Relaxed structures: R-3m Y2C(10-14) on R-3c Ga2O3(01-12)

2 cells of Y2C(10-14) on 2 of Ga2O3(01-12), with [1-210] along [20-2-1]; the film is strained by +3.2% and −3.7% in the plane and +0.6% along its normal. The learned potential PET-MAD placed the film on the substrate, for up to three pairs of terminations. DFT then relaxed up to 6 Å on each side of the interface, with the rest of the substrate held and the rest of the film rigid, and the same atoms of each slab alone.

The interface (10 C, 40 Ga, 60 O and 20 Y atoms), relaxed in r2SCAN+rVV10:
130
Lattice="4.9855 5.3197 0 -4.9855 5.3197 0 0 0 43.2" pbc="T T F"
O 0.734 3.525 7.103
O -3.223 6.185 7.103
O 1.763 6.185 7.103
O 0.734 8.844 7.103
Ga 2.32 2.64 7.528
Ga -4.808 5.299 7.528
Ga 0.178 5.299 7.528
Ga 2.32 7.96 7.528
O -0.957 1.434 8.092
O -1.532 4.095 8.091
O 3.454 4.095 8.091
O -0.957 6.754 8.092
Ga -0.043 2.933 8.903
Ga -2.447 5.594 8.903
Ga 2.539 5.594 8.903
Ga -0.043 8.253 8.903
O 1.713 2.186 9.335
O -4.201 4.846 9.334
O 0.785 4.846 9.334
O 1.713 7.506 9.335
O -0.766 3.087 10.688
O -1.725 5.749 10.688
O 3.261 5.749 10.688
O -0.766 8.406 10.688
Ga 0.003 4.985 11.058
Ga -2.495 7.646 11.06
Ga 2.491 7.646 11.06
Ga 0.003 10.305 11.058
O 0.98 1.133 11.817
O -3.473 3.793 11.817
O 1.513 3.793 11.817
O 0.98 6.453 11.817
Ga 0 2.605 12.581
Ga -2.493 5.265 12.581
Ga 2.493 5.265 12.581
Ga 0 7.925 12.581
O -0.756 4.502 12.918
O -1.736 7.162 12.918
O 3.249 7.162 12.918
O -0.756 9.822 12.918
O 0.756 2.76 14.346
O -3.249 5.42 14.346
O 1.736 5.42 14.346
O 0.756 8.08 14.346
Ga 0 4.657 14.683
Ga -2.493 7.317 14.683
Ga 2.493 7.317 14.683
Ga 0 9.977 14.683
O -1.513 3.469 15.448
O -0.98 6.129 15.448
O 4.005 6.129 15.448
O -1.513 8.789 15.448
Ga 0 2.281 16.212
Ga -2.493 4.941 16.212
Ga 2.493 4.941 16.212
Ga 0 7.601 16.212
O 0.756 4.178 16.549
O -3.249 6.838 16.549
O 1.736 6.838 16.549
O 0.756 9.498 16.549
O -0.756 2.437 17.977
O -1.736 5.097 17.977
O 3.249 5.097 17.977
O -0.756 7.757 17.977
Ga 0 4.333 18.314
Ga -2.493 6.993 18.314
Ga 2.493 6.993 18.314
Ga 0 9.653 18.314
O 1.516 3.143 19.06
O -4.008 5.808 19.058
O 0.975 5.807 19.057
O 1.518 8.464 19.059
Ga -0.017 1.941 19.813
Ga -2.498 4.611 19.82
Ga 2.506 4.608 19.816
Ga 0.01 7.269 19.858
O -0.784 3.85 20.175
O -1.724 6.512 20.201
O 3.254 6.5 20.208
O -0.739 9.182 20.197
O 1.702 4.744 21.528
O 0.69 2.134 21.566
O -3.183 4.796 21.571
O 0.782 7.417 21.588
Ga -0.044 3.918 21.912
Ga -2.619 6.673 21.894
Ga 0.088 9.324 21.945
Ga 2.489 6.63 21.981
O -1.481 8.003 22.712
O 3.98 5.34 22.843
O -1.502 2.753 22.871
O -0.782 5.268 23.038
Ga 2.256 4.105 23.319
Ga 0 7.034 23.587
Ga -2.451 4.405 23.706
O -3.242 6.213 23.689
O 0.815 8.849 23.728
Ga -0.092 1.525 23.789
O 1.732 6.129 23.774
Y 0.175 4.658 25.377
Y 2.406 7.322 25.495
C -2.236 4.342 25.733
Y -2.481 7.063 25.674
C -0.12 7.059 25.73
Y -0.132 9.568 25.674
O 2.589 4.142 25.954
Y -2.499 4.524 28.014
Y -0.057 7.169 28.083
Y 2.506 4.207 28.206
C -2.569 7.002 28.216
C 0.003 9.667 28.182
Y 0.01 1.538 28.352
Y -2.54 7.045 30.654
Y -0.048 9.704 30.654
C 0.006 1.591 30.772
C 2.499 4.251 30.772
Y 0.053 4.121 30.886
Y 2.545 6.781 30.886
Y 0.021 1.624 33.258
Y 2.513 4.284 33.258
Y -2.402 3.98 33.403
C 0.058 4.134 33.364
Y 0.09 6.64 33.403
C 2.551 6.794 33.364
C -2.47 4.058 35.796
Y 0.017 4.22 35.791
C 0.023 6.718 35.796
Y 2.509 6.88 35.791
Y -2.344 6.432 36.062
Y 0.149 9.092 36.062

The strained slab of R-3m Y2C(10-14) alone (10 C and 20 Y atoms), relaxed in r2SCAN+rVV10:
30
Lattice="4.9855 5.3197 0 -4.9855 5.3197 0 0 0 24" pbc="T T F"
Y 0.042 4.5 6.754
Y 2.534 7.161 6.752
C -2.334 4.247 6.99
Y -2.316 6.748 6.968
C 0.158 6.908 6.99
Y 0.176 9.409 6.969
Y -2.399 4.337 9.364
C -2.382 6.844 9.395
Y 0.094 6.997 9.364
C 0.111 9.504 9.396
Y 0.133 1.391 9.506
Y 2.626 4.05 9.506
Y -2.419 6.888 11.885
Y 0.074 9.548 11.885
C 0.127 1.435 12.003
C 2.62 4.095 12.003
Y 0.174 3.964 12.116
Y 2.667 6.624 12.116
Y 0.142 1.468 14.488
Y 2.635 4.128 14.488
Y -2.281 3.824 14.633
C 0.18 3.978 14.594
Y 0.212 6.484 14.633
C 2.672 6.637 14.594
C -2.348 3.902 17.026
Y 0.138 4.063 17.021
C 0.144 6.562 17.026
Y 2.631 6.723 17.021
Y -2.222 6.276 17.293
Y 0.27 8.936 17.293
